Relaxed structures from a DFT study of the reaction Si-H + NH3 → Si-NH2 + H2 of one molecule with one Si-H bond in hydrogenated amorphous silicon carbonitride (SiCN:H) with 39% H (modelled as Si36N22C28H54)

They can include metastable forms, forms that only their symmetry keeps from distorting, and reference structures, such as a clean host or a free molecule. Many lattices were held, and may come from another functional. Learned potentials proposed many of the starting structures, and made any amorphous part.

A cell of the film with the gas or its products, at a minimum along the reaction's path (28 C, 57 H, 23 N and 36 Si atoms), relaxed in r2SCAN+rVV10:
144
Lattice="11.5693 0.2679 -0.4327 0.2692 11.4984 0.0281 -0.4302 0.0328 11.6362" pbc="T T T"
H 5.527 7.905 -0.091
C 7.862 11.072 0.116
Si 8.807 0.985 0.322
H 8.281 3.411 0.32
C 5.345 6.903 0.313
N 4.96 2.993 0.382
H 0.376 3.455 0.579
H 0.429 5.375 0.55
H 11.402 8.454 0.719
H 3.549 9.734 0.702
C 0.167 2.409 0.787
C 8.002 2.593 1.006
Si 3.388 3.674 0.95
H 6.129 6.683 1.044
Si 3.651 6.788 1.082
C 0.715 8.837 1.127
H 4.769 10.813 1.071
C 5.036 0.248 1.236
Si 1.752 1.502 1.19
H 11.006 2.69 1.161
Si 0.338 10.666 1.197
C 10.157 0.288 1.558
Si 6.261 3.067 1.586
Si 6.964 11.017 1.819
N 1.773 11.413 1.846
H 10.701 1.18 1.899
H 8.558 2.827 1.933
H 6.409 4.501 1.953
C 3.348 5.191 1.962
C 2.895 2.396 2.27
H 4.042 8.911 2.311
H 11.544 6.85 2.416
C 3.448 8.008 2.497
Si 4.289 1.223 2.611
H 4.262 5.043 2.564
Si 1.635 8.422 2.711
N 6.258 9.768 2.852
N 7.776 0.351 2.967
N 5.7 2.186 2.982
H 6.846 8.975 3.114
Si 9.674 11.249 3.233
H 9.624 9.761 3.303
Si 2.097 5.453 3.429
C 0.891 6.866 3.377
Si 2.097 11.303 3.527
H 5.61 6.727 3.663
N 1.434 9.749 3.822
Si 2.069 2.629 3.909
N 1.116 4.078 3.899
C 3.901 11.553 3.943
Si 6.859 1.405 4.005
Si 4.275 7.287 4.045
N 1.017 1.234 4.136
Si 5.32 10.347 4.253
H 7.219 3.586 4.354
H 0.616 6.994 4.434
N 3.317 5.88 4.642
N 7.707 2.74 4.65
H 10.752 5.691 4.69
H 1.148 9.464 4.746
H 5.418 4.326 4.802
N 10.524 11.702 4.797
Si 11.363 1.558 4.909
N 10.48 3.06 4.924
C 5.892 0.345 5.174
Si -0.031 4.185 5.246
C 4.724 8.767 5.177
H 9.531 8.619 5.269
C 3.212 2.743 5.427
Si 4.144 1.041 5.476
Si 4.095 4.487 5.454
H 8.61 5.578 5.581
Si 8.935 3.103 5.79
H 3.839 9.062 5.762
H 5.479 8.424 5.901
H 8.329 9.741 5.926
H 6.485 0.173 6.079
C 9.319 9.302 6.098
H 1.514 10.117 6.234
Si 10.644 10.61 6.239
H 0.777 8.495 6.327
C 8.636 4.842 6.391
N 0.939 4.186 6.683
N 0.726 1.431 6.807
H 1.479 5.045 6.802
C 0.779 9.501 6.772
N 3.763 0.255 6.95
Si 1.916 2.758 6.885
H 7.66 4.869 6.894
H 9.273 8.707 7.016
H 4.374 10.793 6.995
N 4.251 4.988 7.089
H 9.403 5.157 7.109
N 8.481 2.046 7.159
H 7.466 2.227 7.156
H 3.868 5.901 7.319
H 5.19 2.834 7.568
C 10.621 11.483 7.928
H 7.17 10.981 7.975
H 2.876 8.623 8.312
Si 0.326 0.822 8.359
Si 8.797 0.901 8.425
Si 4.321 3.826 8.384
Si 1.659 9.485 8.417
Si 3.281 0.782 8.5
C 2.807 2.61 8.505
H 11.294 4.985 8.731
H 0.804 6.049 8.715
N 7.741 11.312 8.749
C 2.044 11.244 8.904
H 10.895 6.67 9.169
H 9.267 8.595 9.185
H 5.556 1.125 9.304
H 6.716 3.225 9.36
H 3.843 4.803 9.441
Si 10.9 10.33 9.447
N 0.165 2.143 9.542
C 0.137 5.675 9.497
N 5.954 3.871 9.579
H 6.317 4.825 9.557
N 0.61 8.861 9.684
C 4.665 0.698 9.772
H 6.647 9.254 9.87
C 9.396 9.342 9.984
H 5.187 11.139 9.977
Si 1.77 2.673 10.055
H 8.561 2.663 10.123
Si 7.766 10.208 10.127
C 8.986 1.649 10.191
Si 10.791 1.8 10.456
H 5.584 3.689 10.535
H 3.566 9.427 10.647
Si 1.9 11.237 10.73
H 9.661 8.776 10.882
Si 1.037 5.501 11.106
H 4.983 6.22 11.121
C 0.036 11.259 11.102
N 1.961 4.029 11.154
Si 1.356 8.49 11.246
C 2.298 1.349 11.265
C 2.747 9.696 11.324
H 6.605 11.655 11.278
Si 4.129 1.357 11.442
N 1.986 6.901 11.459

A cell of the film with the gas or its products, at a minimum along the reaction's path (28 C, 57 H, 23 N and 36 Si atoms), relaxed in r2SCAN+rVV10:
144
Lattice="11.5693 0.2679 -0.4327 0.2692 11.4984 0.0281 -0.4302 0.0328 11.6362" pbc="T T T"
H 5.468 7.825 -0.179
C 7.808 11.036 0.085
Si 8.761 0.941 0.311
H 8.243 3.357 0.326
C 5.309 6.856 0.305
N 4.914 2.941 0.398
H 0.353 3.422 0.583
H 0.439 5.319 0.612
H 11.351 8.416 0.701
H 3.501 9.689 0.682
C 0.137 2.377 0.788
Si 3.362 3.631 0.943
C 7.964 2.543 1.014
Si 3.609 6.748 1.059
H 6.083 6.729 1.069
C 0.668 8.795 1.11
H 4.711 10.773 1.07
C 4.987 0.203 1.232
Si 1.713 1.462 1.189
H 10.971 2.664 1.158
Si 0.291 10.626 1.184
C 10.113 0.242 1.548
Si 6.223 3.026 1.579
Si 6.915 10.96 1.792
N 1.728 11.37 1.837
H 10.653 1.139 1.885
H 8.519 2.774 1.943
C 3.304 5.154 1.947
H 6.365 4.458 1.957
C 2.855 2.355 2.269
H 3.998 8.866 2.296
H 11.501 6.806 2.411
H 4.223 5.015 2.544
C 3.402 7.964 2.479
Si 4.253 1.186 2.607
Si 1.589 8.38 2.694
N 6.204 9.709 2.825
N 7.73 0.277 2.949
N 5.667 2.14 2.991
H 6.799 8.924 3.095
Si 9.631 11.199 3.218
H 9.606 9.711 3.296
Si 2.057 5.41 3.413
C 0.851 6.824 3.366
Si 2.049 11.26 3.518
H 5.566 6.678 3.643
N 1.389 9.704 3.81
Si 2.028 2.583 3.903
N 1.085 4.037 3.893
C 3.852 11.505 3.934
Si 6.821 1.323 3.995
Si 4.234 7.242 4.025
N 0.974 1.191 4.135
Si 5.272 10.29 4.23
H 0.581 6.956 4.424
H 7.084 3.433 4.524
N 3.276 5.836 4.637
N 7.682 2.619 4.682
H 10.723 5.665 4.664
H 1.113 9.414 4.735
N 10.455 11.676 4.796
Si 11.303 1.528 4.894
N 10.434 3.033 4.888
H 5.384 4.333 4.957
C 5.847 0.264 5.156
Si -0.077 4.151 5.226
H 9.46 8.598 5.242
C 4.678 8.714 5.159
H 8.494 5.49 5.265
C 3.17 2.694 5.438
Si 4.108 0.977 5.464
Si 4.001 4.456 5.49
Si 8.9 3.094 5.795
H 3.798 9.011 5.75
H 5.444 8.38 5.876
H 8.273 9.676 6.009
C 9.278 9.25 6.102
H 6.723 11.575 6.079
C 8.516 4.882 6.175
H 1.459 10.094 6.222
Si 10.585 10.574 6.233
H 0.723 8.469 6.309
H 7.517 4.924 6.626
N 0.882 4.148 6.673
N 0.667 1.39 6.796
H 1.437 4.998 6.795
C 0.726 9.474 6.758
Si 1.843 2.712 6.869
H 9.227 5.336 6.873
N 3.765 0.218 6.964
H 9.294 8.627 7.003
H 4.438 10.779 7.025
N 4.025 4.879 7.164
N 8.662 2.297 7.362
H 4.002 5.859 7.424
H 8.252 3.058 7.927
C 10.557 11.453 7.915
H 5.446 2.875 8.02
H 6.857 11.386 8.135
H 2.817 8.587 8.303
Si 0.259 0.79 8.351
Si 8.764 0.926 8.43
Si 4.245 3.68 8.39
Si 1.599 9.449 8.405
Si 3.231 0.721 8.503
C 2.75 2.555 8.485
H 0.615 5.945 8.72
N 7.714 11.292 8.668
H 11.101 4.93 8.852
H 7.264 5.507 8.87
C 1.985 11.208 8.892
H 9.211 8.567 9.172
H 5.493 1.141 9.342
H 10.791 6.643 9.27
Si 10.838 10.304 9.432
N 0.13 2.108 9.541
N 7.57 4.74 9.469
C -0.001 5.615 9.562
H 4.509 4.385 9.663
N 0.547 8.827 9.669
C 4.613 0.659 9.776
H 6.561 9.265 9.804
C 9.319 9.336 9.952
H 5.153 11.105 9.978
Si 1.726 2.627 10.059
H 8.473 2.606 10.12
H 6.785 4.541 10.091
H 8.318 5.116 10.052
Si 7.691 10.21 10.055
C 8.949 1.619 10.206
Si 10.746 1.774 10.457
H 3.516 9.391 10.627
Si 1.849 11.2 10.722
H 9.551 8.802 10.88
N 1.949 4.002 11.123
Si 0.992 5.456 11.119
C -0.01 11.225 11.09
H 5.007 6.104 11.186
Si 1.304 8.452 11.226
C 2.256 1.309 11.263
C 2.697 9.656 11.305
H 6.555 11.646 11.274
Si 4.09 1.327 11.447
N 1.945 6.862 11.429

A cell of the film with the gas or its products, at a minimum along the reaction's path (28 C, 57 H, 23 N and 36 Si atoms), relaxed in r2SCAN+rVV10:
144
Lattice="11.5693 0.2679 -0.4327 0.2692 11.4984 0.0281 -0.4302 0.0328 11.6362" pbc="T T T"
Si 4.572 1.329 -0.153
H 5.516 7.833 -0.169
C 7.865 11.049 0.112
Si 8.806 0.963 0.338
H 8.26 3.379 0.332
C 5.359 6.869 0.326
N 4.958 2.978 0.445
H 0.38 3.452 0.635
H 0.478 5.367 0.666
H 11.413 8.442 0.712
H 3.556 9.731 0.72
C 0.177 2.402 0.83
C 8.003 2.568 1.033
Si 3.399 3.656 0.998
Si 3.662 6.773 1.088
H 6.136 6.751 1.088
C 0.726 8.826 1.128
H 4.773 10.798 1.084
Si 1.76 1.492 1.224
H 11.012 2.673 1.2
Si 0.344 10.653 1.209
C 5.044 0.228 1.258
C 10.163 0.267 1.574
Si 6.272 3.047 1.627
Si 6.971 10.978 1.819
H 10.704 1.162 1.911
H 8.575 2.812 1.948
N 1.778 11.399 1.866
H 6.421 4.476 2.016
C 3.357 5.183 1.982
C 2.907 2.374 2.309
H 4.053 8.892 2.325
H 11.552 6.832 2.44
C 3.456 7.99 2.507
Si 4.302 1.199 2.64
H 4.277 5.05 2.578
Si 1.641 8.405 2.715
N 6.254 9.73 2.85
N 7.786 0.295 2.978
N 5.717 2.15 3.025
H 6.837 8.932 3.108
Si 9.691 11.225 3.25
H 9.672 9.738 3.333
Si 2.11 5.438 3.442
C 0.902 6.851 3.393
Si 2.098 11.282 3.546
H 5.619 6.703 3.667
N 1.431 9.728 3.831
Si 2.077 2.609 3.935
N 1.132 4.061 3.908
Si 6.875 1.337 4.025
C 3.9 11.52 3.966
Si 4.285 7.261 4.051
N 1.028 1.213 4.168
Si 5.324 10.307 4.259
H 7.205 3.479 4.449
H 0.634 6.992 4.45
N 7.739 2.643 4.697
H 10.752 5.688 4.663
N 3.332 5.853 4.658
H 5.429 4.316 4.843
H 1.166 9.432 4.758
N 10.521 11.705 4.829
Si 11.368 1.558 4.931
N 10.495 3.061 4.916
C 5.897 0.279 5.183
Si -0.028 4.188 5.237
H 9.54 8.644 5.244
C 4.732 8.732 5.188
H 8.518 5.528 5.387
Si 4.156 1.005 5.489
C 3.218 2.721 5.459
Si 4.089 4.447 5.469
Si 8.965 3.105 5.807
H 3.854 9.03 5.781
H 5.499 8.399 5.905
C 9.398 9.249 6.145
H 8.377 9.647 6.144
H 6.762 11.582 6.111
H 1.555 10.159 6.236
C 8.581 4.875 6.264
H 0.844 8.525 6.349
Si 10.674 10.602 6.261
H 6.046 2.421 6.708
N 0.937 4.213 6.681
N 0.729 1.452 6.836
H 7.603 4.908 6.763
H 1.485 5.071 6.78
C 0.832 9.537 6.783
Si 1.902 2.781 6.9
H 9.328 5.297 6.946
N 3.813 0.292 7.004
H 9.498 8.583 7.01
N 4.204 4.948 7.105
H 4.425 10.83 7.086
H 4.167 5.962 7.193
N 8.7 2.254 7.345
H 5.824 2.622 7.395
H 8.034 2.902 7.782
C 10.638 11.482 7.943
H 6.899 11.464 8.217
H 2.929 8.679 8.336
Si 0.326 0.84 8.389
Si 1.702 9.529 8.431
Si 3.315 0.848 8.54
Si 8.833 0.923 8.454
C 2.806 2.69 8.534
Si 3.943 4.199 8.633
N 7.782 11.288 8.685
H 0.665 5.969 8.772
H 11.14 4.965 8.908
C 2.072 11.293 8.929
H 6.144 4.661 9.193
H 9.28 8.602 9.173
H 10.836 6.675 9.319
H 5.55 1.318 9.393
N 5.489 3.898 9.355
H 3.209 5.267 9.354
Si 10.915 10.334 9.454
N 0.168 2.151 9.581
C 0.043 5.647 9.612
N 0.642 8.881 9.683
C 4.698 0.766 9.799
H 6.634 9.269 9.844
H 5.263 11.211 9.942
C 9.397 9.359 9.963
H 8.514 2.633 10.146
Si 1.754 2.669 10.109
Si 7.761 10.218 10.083
C 8.995 1.646 10.227
H 5.448 3.69 10.356
Si 10.791 1.805 10.494
H 3.589 9.438 10.667
Si 1.911 11.241 10.755
H 9.631 8.81 10.881
C 0.047 11.259 11.118
N 1.962 4.017 11.205
Si 1.03 5.491 11.172
H 5.052 6.111 11.213
Si 1.374 8.487 11.248
C 2.309 1.347 11.3
C 2.762 9.696 11.339
H 6.606 11.647 11.295
N 1.994 6.893 11.468

A cell of the film after the reaction, with the volatile product taken out (28 C, 55 H, 23 N and 36 Si atoms), relaxed in r2SCAN+rVV10:
142
Lattice="11.5693 0.2679 -0.4327 0.2692 11.4984 0.0281 -0.4302 0.0328 11.6362" pbc="T T T"
Si 4.555 1.348 -0.152
H 5.487 7.861 -0.179
C 7.852 11.085 0.145
Si 8.793 1.003 0.346
H 8.254 3.421 0.309
N 4.934 3.008 0.406
C 5.357 6.918 0.363
H 0.359 3.475 0.619
H 0.445 5.4 0.653
H 3.546 9.759 0.736
C 0.154 2.428 0.823
H 11.4 8.473 0.759
C 7.989 2.615 1.013
Si 3.384 3.692 0.985
Si 3.656 6.805 1.111
H 6.123 6.871 1.145
H 4.764 10.838 1.119
Si 1.742 1.525 1.231
H 10.989 2.707 1.192
C 0.713 8.857 1.161
Si 0.33 10.686 1.23
C 5.032 0.273 1.28
C 10.146 0.306 1.587
Si 6.249 3.102 1.579
H 10.689 1.199 1.925
H 8.55 2.865 1.932
Si 6.96 11.041 1.851
N 1.764 11.435 1.883
H 6.403 4.535 1.95
C 3.346 5.211 1.997
C 2.885 2.418 2.31
H 4.048 8.929 2.341
H 11.547 6.874 2.463
C 3.451 8.028 2.527
Si 4.291 1.259 2.647
H 4.263 5.062 2.594
Si 1.639 8.445 2.744
N 6.26 9.793 2.888
N 7.77 0.382 2.995
N 5.699 2.232 3.003
H 6.849 9.001 3.152
H 9.61 9.789 3.341
Si 9.665 11.276 3.265
C 0.897 6.89 3.419
Si 2.102 5.476 3.466
Si 2.098 11.326 3.562
H 5.618 6.753 3.699
N 1.123 4.103 3.947
N 1.442 9.77 3.858
Si 6.854 1.446 4.026
Si 2.07 2.652 3.95
C 3.901 11.582 3.981
Si 4.282 7.313 4.075
N 1.023 1.256 4.18
H 7.307 3.623 4.298
Si 5.325 10.377 4.286
H 0.628 7.023 4.477
N 7.711 2.768 4.681
H 10.752 5.715 4.718
N 3.327 5.904 4.681
H 1.169 9.479 4.784
N 10.525 11.725 4.831
Si 11.363 1.581 4.945
N 10.482 3.08 4.957
H 5.436 4.395 4.998
C 5.894 0.382 5.2
C 4.73 8.794 5.21
Si -0.035 4.209 5.284
H 9.564 8.627 5.29
Si 4.149 1.065 5.51
C 3.212 2.768 5.482
Si 4.057 4.517 5.534
H 8.653 5.597 5.593
Si 8.935 3.119 5.828
H 3.851 9.088 5.804
H 5.494 8.453 5.927
H 8.346 9.725 5.96
H 6.5 0.227 6.101
C 9.345 9.302 6.124
H 1.527 10.15 6.268
Si 10.651 10.627 6.267
C 8.657 4.869 6.411
H 0.798 8.524 6.358
N 0.926 4.214 6.728
N 0.728 1.455 6.847
H 1.479 5.066 6.842
C 0.793 9.53 6.803
Si 1.902 2.787 6.925
H 7.676 4.928 6.898
N 3.8 0.302 7.004
H 9.316 8.701 7.039
H 9.42 5.177 7.136
H 4.47 10.862 7.068
N 8.497 2.083 7.204
N 4.054 4.976 7.193
H 7.518 2.391 7.333
H 4.017 5.975 7.377
H 7.186 10.976 7.993
C 10.617 11.498 7.955
Si 0.314 0.841 8.395
H 2.888 8.661 8.353
Si 8.79 0.917 8.451
H 6.455 4.081 8.486
Si 1.665 9.516 8.451
Si 3.289 0.804 8.551
C 2.814 2.65 8.552
N 5.773 3.334 8.617
Si 4.153 3.976 8.594
H 0.698 6.034 8.777
N 7.738 11.321 8.774
H 11.189 4.997 8.866
C 2.04 11.279 8.939
H 9.263 8.61 9.216
H 10.833 6.695 9.287
H 5.579 0.943 9.373
H 6.042 2.821 9.454
Si 10.895 10.348 9.477
N 0.157 2.164 9.576
C 0.06 5.686 9.595
H 3.902 4.918 9.704
N 0.614 8.886 9.714
C 4.638 0.648 9.837
H 6.649 9.261 9.898
C 9.395 9.357 10.015
Si 1.749 2.686 10.111
H 8.507 2.657 10.129
H 5.031 11.076 10.099
C 8.972 1.662 10.215
Si 7.763 10.22 10.156
Si 10.773 1.822 10.489
H 3.557 9.448 10.681
Si 1.89 11.258 10.768
H 9.659 8.789 10.912
C 0.028 11.28 11.133
N 1.938 4.048 11.196
Si 1.014 5.522 11.174
C 2.289 1.367 11.307
H 5.097 6.127 11.296
Si 1.353 8.509 11.28
H 6.589 11.659 11.306
C 2.74 9.717 11.36
N 1.984 6.917 11.49

A cell of the film after the reaction, with the volatile product taken out (28 C, 55 H, 23 N and 36 Si atoms), relaxed in r2SCAN+rVV10:
142
Lattice="11.5693 0.2679 -0.4327 0.2692 11.4984 0.0281 -0.4302 0.0328 11.6362" pbc="T T T"
Si 4.557 1.347 -0.148
C 7.853 11.085 0.147
H 8.256 3.421 0.316
Si 8.795 1.002 0.35
N 4.936 3.007 0.41
C 5.357 6.916 0.366
H 0.363 3.475 0.623
H 0.432 5.401 0.629
H 3.546 9.757 0.739
C 0.157 2.428 0.826
H 11.399 8.473 0.761
C 7.99 2.614 1.019
Si 3.386 3.69 0.989
Si 3.656 6.803 1.114
H 6.123 6.897 1.15
H 4.764 10.836 1.12
Si 1.743 1.523 1.234
H 10.992 2.707 1.196
C 0.713 8.856 1.164
Si 0.331 10.685 1.234
C 5.032 0.27 1.282
C 10.148 0.306 1.59
Si 6.25 3.099 1.585
H 10.691 1.199 1.929
H 8.551 2.863 1.939
Si 6.96 11.037 1.853
N 1.765 11.433 1.886
H 6.403 4.532 1.957
C 3.346 5.21 2
C 2.887 2.417 2.314
H 4.047 8.927 2.344
H 11.548 6.871 2.462
C 3.451 8.026 2.531
Si 4.292 1.256 2.65
H 4.263 5.061 2.598
Si 1.638 8.443 2.746
N 6.26 9.789 2.89
N 7.771 0.377 2.997
N 5.699 2.228 3.007
H 6.851 8.999 3.156
H 9.614 9.787 3.345
Si 9.667 11.274 3.268
C 0.896 6.888 3.42
Si 2.102 5.474 3.469
Si 2.098 11.325 3.566
H 5.617 6.752 3.701
N 1.124 4.101 3.95
N 1.441 9.768 3.861
Si 6.855 1.44 4.028
Si 2.071 2.65 3.954
C 3.901 11.579 3.984
Si 4.282 7.311 4.078
N 1.023 1.255 4.183
H 7.302 3.614 4.304
Si 5.325 10.374 4.289
H 0.625 7.02 4.477
N 7.713 2.761 4.681
H 10.755 5.715 4.723
N 3.327 5.902 4.684
H 1.158 9.48 4.784
N 10.524 11.725 4.835
Si 11.363 1.581 4.949
N 10.483 3.081 4.962
H 5.436 4.394 5.002
C 5.895 0.377 5.202
C 4.73 8.791 5.213
Si -0.033 4.208 5.288
H 9.541 8.634 5.299
Si 4.15 1.062 5.513
C 3.214 2.766 5.485
Si 4.057 4.515 5.537
H 8.616 5.58 5.532
Si 8.935 3.122 5.827
H 3.851 9.087 5.806
H 5.494 8.45 5.931
H 8.336 9.743 5.976
H 6.501 0.222 6.103
C 9.332 9.311 6.134
H 1.522 10.144 6.269
Si 10.647 10.628 6.272
C 8.633 4.881 6.375
H 0.79 8.52 6.364
N 0.928 4.211 6.732
N 0.73 1.453 6.85
C 0.788 9.527 6.807
Si 1.905 2.784 6.928
H 7.648 4.935 6.854
H 1.477 5.064 6.85
N 3.804 0.299 7.008
H 9.385 5.234 7.09
H 9.302 8.711 7.05
H 4.473 10.859 7.071
N 8.502 2.095 7.211
N 4.053 4.976 7.196
H 7.523 2.403 7.342
H 4.016 5.974 7.38
H 7.174 10.995 7.999
C 10.617 11.501 7.959
Si 0.316 0.84 8.398
H 2.885 8.659 8.354
Si 8.792 0.924 8.456
H 6.458 4.08 8.474
Si 1.663 9.515 8.454
Si 3.291 0.802 8.554
C 2.817 2.647 8.554
N 5.776 3.334 8.611
Si 4.155 3.974 8.595
H 11.237 5.002 8.817
H 0.744 6.059 8.772
N 7.74 11.327 8.777
C 2.041 11.277 8.941
H 9.263 8.609 9.22
H 10.855 6.69 9.254
H 5.58 0.944 9.377
H 6.052 2.821 9.445
Si 10.895 10.349 9.481
N 0.162 2.161 9.582
C 0.092 5.691 9.57
H 3.909 4.914 9.709
N 0.613 8.886 9.718
C 4.639 0.647 9.841
H 6.647 9.267 9.895
C 9.394 9.358 10.017
Si 1.753 2.684 10.115
H 8.512 2.66 10.136
H 5.035 11.075 10.102
C 8.975 1.665 10.22
Si 7.762 10.224 10.156
Si 10.775 1.822 10.493
H 3.557 9.446 10.685
Si 1.891 11.257 10.771
H 9.656 8.794 10.918
C 0.028 11.28 11.137
N 1.941 4.047 11.198
Si 1.018 5.521 11.165
C 2.291 1.365 11.311
H 5.108 6.11 11.32
Si 1.353 8.508 11.283
H 6.591 11.662 11.309
H 5.047 7.879 11.437
C 2.74 9.716 11.363
N 1.985 6.916 11.493

A cell of the film after the gas was taken out (28 C, 54 H, 22 N and 36 Si atoms), relaxed in r2SCAN+rVV10:
140
Lattice="11.5693 0.2679 -0.4327 0.2692 11.4984 0.0281 -0.4302 0.0328 11.6362" pbc="T T T"
C 7.849 11.074 0.103
Si 8.792 0.99 0.304
H 8.246 3.404 0.272
C 5.349 6.898 0.322
N 4.935 2.988 0.384
H 0.374 3.462 0.558
H 0.455 5.363 0.577
H 11.392 8.46 0.713
H 3.537 9.742 0.696
C 0.161 2.418 0.769
Si 3.389 3.678 0.939
C 7.99 2.599 0.98
H 10.995 2.709 1.139
Si 3.649 6.789 1.072
H 6.118 6.809 1.096
C 0.706 8.842 1.119
H 4.759 10.821 1.068
C 5.026 0.256 1.23
Si 1.741 1.509 1.182
Si 0.325 10.672 1.186
C 10.144 0.294 1.544
Si 6.25 3.081 1.549
Si 6.953 11.024 1.805
N 1.761 11.419 1.836
H 10.686 1.189 1.883
H 8.557 2.85 1.895
H 6.404 4.513 1.929
C 3.335 5.195 1.956
C 2.879 2.404 2.264
H 4.037 8.912 2.302
H 11.537 6.857 2.412
C 3.441 8.011 2.488
Si 4.286 1.243 2.598
H 4.252 5.044 2.554
Si 1.628 8.428 2.703
N 6.251 9.774 2.841
N 7.763 0.359 2.954
N 5.694 2.208 2.969
H 6.843 8.985 3.106
Si 9.658 11.255 3.218
H 9.606 9.767 3.286
Si 2.09 5.46 3.424
C 0.884 6.873 3.374
Si 2.09 11.31 3.515
H 5.604 6.731 3.662
N 1.433 9.755 3.814
Si 2.06 2.635 3.902
N 1.113 4.086 3.904
C 3.893 11.564 3.931
Si 6.847 1.419 3.988
Si 4.27 7.296 4.037
N 1.012 1.239 4.131
Si 5.315 10.357 4.239
H 7.294 3.595 4.262
H 0.609 7.003 4.43
N 7.699 2.742 4.649
N 3.31 5.89 4.646
H 10.738 5.693 4.679
H 1.144 9.472 4.737
N 10.513 11.7 4.785
Si 11.348 1.556 4.895
N 10.472 3.06 4.91
H 5.42 4.386 4.971
C 5.885 0.356 5.159
Si -0.046 4.189 5.241
C 4.72 8.777 5.167
H 9.517 8.616 5.253
C 3.2 2.748 5.437
Si 4.137 1.038 5.462
Si 4.037 4.508 5.498
H 8.535 5.562 5.521
Si 8.93 3.108 5.784
H 3.842 9.075 5.76
H 5.484 8.439 5.884
H 8.319 9.736 5.923
H 6.488 0.195 6.061
C 9.311 9.296 6.086
H 1.509 10.111 6.228
Si 10.634 10.604 6.226
H 0.772 8.489 6.315
C 8.627 4.857 6.355
N 0.912 4.18 6.687
N 0.712 1.417 6.795
H 1.465 5.029 6.821
C 0.771 9.495 6.761
Si 1.88 2.748 6.871
H 7.684 4.884 6.915
N 3.79 0.26 6.952
H 9.421 5.222 7.017
H 9.271 8.697 7.002
H 4.489 10.834 7.012
N 8.505 2.078 7.174
N 4.048 4.911 7.177
H 7.54 2.415 7.314
H 4.163 5.884 7.444
C 10.609 11.476 7.914
H 5.474 2.863 7.957
H 7.161 10.982 7.957
H 2.864 8.617 8.309
Si 0.309 0.812 8.35
Si 8.788 0.901 8.416
Si 4.3 3.694 8.379
Si 1.645 9.477 8.41
Si 3.273 0.751 8.501
C 2.792 2.587 8.483
H 0.724 6.054 8.717
N 7.732 11.31 8.732
H 11.236 4.984 8.769
C 2.029 11.237 8.895
H 10.841 6.665 9.219
H 9.252 8.592 9.182
H 5.555 1.079 9.326
Si 10.885 10.329 9.439
N 0.166 2.141 9.528
C 0.086 5.676 9.521
H 4.643 4.361 9.651
N 0.597 8.86 9.678
C 4.646 0.673 9.776
H 6.635 9.255 9.855
C 9.382 9.342 9.977
H 5.139 11.112 10.006
H 8.493 2.635 10.083
Si 1.762 2.668 10.053
Si 7.752 10.21 10.113
C 8.973 1.648 10.174
Si 10.774 1.808 10.441
H 3.555 9.434 10.642
Si 1.886 11.239 10.725
H 9.643 8.779 10.879
N 1.98 4.046 11.116
Si 1.029 5.505 11.105
C 0.023 11.264 11.089
H 5.073 6.13 11.226
Si 1.347 8.493 11.239
C 2.289 1.352 11.258
C 2.735 9.701 11.318
H 6.592 11.659 11.265
Si 4.126 1.371 11.437
N 1.984 6.904 11.445
H 5.063 7.89 11.45
